Relaxed structures from a DFT study of an ordered monolayer of the aminosilane C6H17NSi (O-H* + R-SiMe2(NMe2) → O-SiMe2R* + HNMe2, R = ethyl) on α-quartz SiO2(0001) with 9.7 geminal silanols per nm²

They can include metastable forms, forms that only their symmetry keeps from distorting, and reference structures, such as a clean host or a free molecule. Many lattices were held, and may come from another functional. Learned potentials proposed many of the starting structures, and made any amorphous part.

A slab (8 C, 40 H, 60 O and 27 Si atoms), relaxed in rev-vdW-DF2 with the first 40 atoms held:
135
Lattice="6.4392 -11.153 0 8.2789 1.5933 0 0 0 36" pbc="T T F"
H 6.443 -10.45 1.009
O 6.738 -9.525 1
H 10.122 -7.263 1.009
O 10.417 -6.338 1
H 5.523 -5.67 1.009
O 5.818 -4.745 1
H 9.203 -2.483 1.009
O 9.497 -1.558 1
H 4.603 -0.89 1.009
O 4.898 0.035 1
H 8.474 -9.554 1.192
H 12.153 -6.367 1.192
H 7.554 -4.774 1.192
H 2.955 -3.181 1.192
H 6.634 0.006 1.192
O 9.381 -9.286 1.441
O 4.781 -7.693 1.441
O 8.461 -4.506 1.441
O 3.861 -2.913 1.441
O 7.541 0.274 1.441
Si 10.546 -10.185 2.098
Si 5.946 -8.591 2.098
Si 9.626 -5.405 2.098
Si 5.026 -3.812 2.098
Si 8.706 -0.625 2.098
O 11.517 -9.046 2.697
O 6.917 -7.453 2.697
O 10.597 -4.266 2.697
O 5.997 -2.673 2.697
O 1.398 -1.08 2.697
O 5.57 -9.615 3.291
O 9.25 -6.429 3.291
O 4.65 -4.835 3.291
O 8.33 -1.649 3.291
O 3.73 -0.056 3.291
Si 12.584 -8.82 3.89
Si 7.984 -7.227 3.89
Si 3.385 -5.634 3.89
Si 7.064 -2.447 3.89
Si 2.465 -0.854 3.89
O 8.478 -8.656 4.482
O 12.133 -5.477 4.484
O 7.571 -3.866 4.5
O 2.94 -2.289 4.489
O 6.633 0.914 4.509
O 11.87 -7.997 5.11
O 7.304 -6.402 5.113
O 10.973 -3.232 5.117
O 6.359 -1.611 5.107
O 1.801 -0.029 5.127
Si 8.192 -9.671 5.722
Si 11.824 -6.491 5.721
Si 7.259 -4.899 5.722
Si 2.633 -3.318 5.714
Si 6.339 -0.112 5.743
O 5.761 -4.681 6.318
O 6.708 -9.469 6.362
O 10.375 -6.243 6.419
O 9.432 -1.543 6.359
O 4.898 0.158 6.452
O 9.309 -9.396 6.878
O 4.678 -7.848 6.865
O 8.348 -4.665 6.914
O 3.742 -3.086 6.885
O 7.478 0.107 6.887
Si 6.01 -8.522 7.49
Si 5.077 -3.782 7.488
Si 8.769 -0.63 7.537
Si 10.613 -10.062 7.583
Si 9.658 -5.355 7.589
O 7.055 -7.377 7.964
O 6.132 -2.663 7.998
O 1.606 -1.155 8.038
O 11.647 -8.944 8.167
O 10.695 -4.237 8.161
O 5.62 -9.363 8.832
O 4.698 -4.691 8.786
O 8.349 -1.515 8.84
O 9.239 -6.248 8.886
O 3.713 0.218 8.877
Si 7.952 -7.154 9.32
Si 7.048 -2.377 9.326
Si 2.505 -0.764 9.342
Si 12.722 -8.754 9.388
Si 3.437 -5.524 9.392
O 7.098 1.054 9.835
O 8.578 -8.484 9.977
O 3.347 -1.987 10.035
O 4.152 -6.822 10.1
O 7.622 -3.659 10.11
H 6.647 0.19 10.075
H 8.14 -9.347 10.173
H 7.236 -4.572 10.185
H 2.986 -2.902 10.182
H 6.053 -6.49 10.345
H 12.036 -6.118 10.257
H 5.17 -1.556 10.278
O 6.147 -1.38 10.304
H 0.544 -0.203 10.28
O 7.015 -6.261 10.359
O 1.507 0.022 10.396
O 2.702 -4.573 10.505
O 12.011 -8.045 10.681
H 9.067 -1.26 11.665
H 6.219 -8.529 11.841
H 10.161 -5.513 11.926
H 8.679 -4.578 12.213
Si 10.644 -3.075 12.172
Si 11.883 -8.373 12.348
H 5.825 0.291 12.346
H 9.627 -9.406 12.384
H 9.479 -7.642 12.482
C 9.736 -4.676 12.502
H 2.808 -1.587 12.62
C 9.571 -1.583 12.596
H 7.363 1.159 12.564
H 4.685 -5.417 12.706
C 10.079 -8.499 12.817
H 4.548 -3.643 12.791
C 6.291 1.173 12.812
C 6 -8.51 12.921
H 12.303 -6 12.87
C 4.032 -4.589 13.027
C 12.766 -6.947 13.195
H 8.754 -1.942 13.249
H 6.476 -7.602 13.326
C 2.006 -1.987 13.259
H 6.511 -9.377 13.369
H 1.307 -1.159 13.455
H 9.786 -4.944 13.57
H 9.998 -8.571 13.915
H 6.198 1.054 13.907
H 3.929 -4.649 14.124
H 2.458 -2.275 14.221
H 12.574 -7.015 14.282

A slab (8 C, 40 H, 60 O and 27 Si atoms), relaxed in rev-vdW-DF2 with the first 40 atoms held:
135
Lattice="6.4392 -11.153 0 8.2789 1.5933 0 0 0 36" pbc="T T F"
H 6.443 -10.45 1.009
O 6.738 -9.525 1
H 10.122 -7.263 1.009
O 10.417 -6.338 1
H 5.523 -5.67 1.009
O 5.818 -4.745 1
H 9.203 -2.483 1.009
O 9.497 -1.558 1
H 4.603 -0.89 1.009
O 4.898 0.035 1
H 8.474 -9.554 1.192
H 12.153 -6.367 1.192
H 7.554 -4.774 1.192
H 2.955 -3.181 1.192
H 6.634 0.006 1.192
O 9.381 -9.286 1.441
O 4.781 -7.693 1.441
O 8.461 -4.506 1.441
O 3.861 -2.913 1.441
O 7.541 0.274 1.441
Si 10.546 -10.185 2.098
Si 5.946 -8.591 2.098
Si 9.626 -5.405 2.098
Si 5.026 -3.812 2.098
Si 8.706 -0.625 2.098
O 11.517 -9.046 2.697
O 6.917 -7.453 2.697
O 10.597 -4.266 2.697
O 5.997 -2.673 2.697
O 1.398 -1.08 2.697
O 5.57 -9.615 3.291
O 9.25 -6.429 3.291
O 4.65 -4.835 3.291
O 8.33 -1.649 3.291
O 3.73 -0.056 3.291
Si 12.584 -8.82 3.89
Si 7.984 -7.227 3.89
Si 3.385 -5.634 3.89
Si 7.064 -2.447 3.89
Si 2.465 -0.854 3.89
O 8.484 -8.658 4.472
O 12.133 -5.475 4.489
O 7.56 -3.867 4.508
O 2.946 -2.288 4.485
O 6.633 0.914 4.509
O 11.871 -7.993 5.11
O 7.302 -6.408 5.115
O 10.968 -3.231 5.114
O 6.36 -1.61 5.106
O 1.801 -0.029 5.127
Si 8.195 -9.668 5.715
Si 11.826 -6.488 5.728
Si 7.248 -4.905 5.727
Si 2.632 -3.317 5.709
Si 6.337 -0.112 5.741
O 5.748 -4.703 6.327
O 9.428 -1.531 6.341
O 6.712 -9.457 6.35
O 10.381 -6.231 6.432
O 4.891 0.15 6.442
O 9.313 -9.389 6.869
O 4.682 -7.85 6.872
O 8.335 -4.678 6.922
O 3.738 -3.091 6.884
O 7.474 0.11 6.888
Si 6.016 -8.526 7.491
Si 5.064 -3.797 7.494
Si 8.769 -0.629 7.529
Si 10.614 -10.062 7.571
Si 9.648 -5.356 7.603
O 7.055 -7.385 7.985
O 6.13 -2.683 7.994
O 1.607 -1.157 8.037
O 11.663 -8.954 8.145
O 10.656 -4.218 8.187
O 5.638 -9.389 8.821
O 4.672 -4.691 8.8
O 8.354 -1.529 8.82
O 9.241 -6.266 8.893
O 3.71 0.228 8.869
Si 7.96 -7.175 9.338
Si 7.064 -2.403 9.308
Si 2.512 -0.764 9.336
Si 12.732 -8.772 9.371
Si 3.4 -5.506 9.417
O 7.1 1.036 9.832
O 8.589 -8.506 9.993
O 3.37 -1.979 10.023
O 4.091 -6.816 10.121
O 7.668 -3.693 10.061
H 6.655 0.172 10.079
H 8.147 -9.366 10.189
H 11.964 -6.113 10.232
H 7.263 -4.591 10.182
H 3.011 -2.896 10.16
H 5.187 -1.588 10.272
O 6.166 -1.423 10.306
H 0.545 -0.219 10.27
H 6.073 -6.515 10.399
O 7.033 -6.29 10.394
O 1.509 0 10.402
O 2.685 -4.532 10.524
O 12.01 -8.057 10.65
H 5.354 -4.285 11.625
H 9.403 -0.641 11.881
H 8.21 -1.972 11.993
H 9.164 -4.886 12.125
Si 10.549 -2.843 12.173
Si 11.986 -8.298 12.331
H 5.685 0.344 12.35
C 9.171 -1.599 12.373
H 9.661 -9.091 12.549
H 9.678 -7.319 12.5
H 4.566 -7.583 12.553
H 7.296 1.065 12.591
H 5.853 -8.769 12.685
H 10.823 -5.273 12.667
C 10.011 -4.537 12.738
C 5.138 -4.415 12.697
C 6.226 1.179 12.822
C 10.208 -8.197 12.893
H 5.162 -5.496 12.911
H 3.831 -2.691 12.88
C 13.102 -6.951 13.027
C 3.792 -3.781 13.07
H 5.974 -3.952 13.247
H 9.044 -1.384 13.449
H 9.677 -4.505 13.789
H 6.105 1.069 13.914
H 10.157 -8.169 13.994
H 3.604 -3.885 14.156
C 13.073 -6.81 14.557
H 5.48 -7.614 14.904
H 12.065 -6.55 14.918
H 13.372 -7.745 15.058
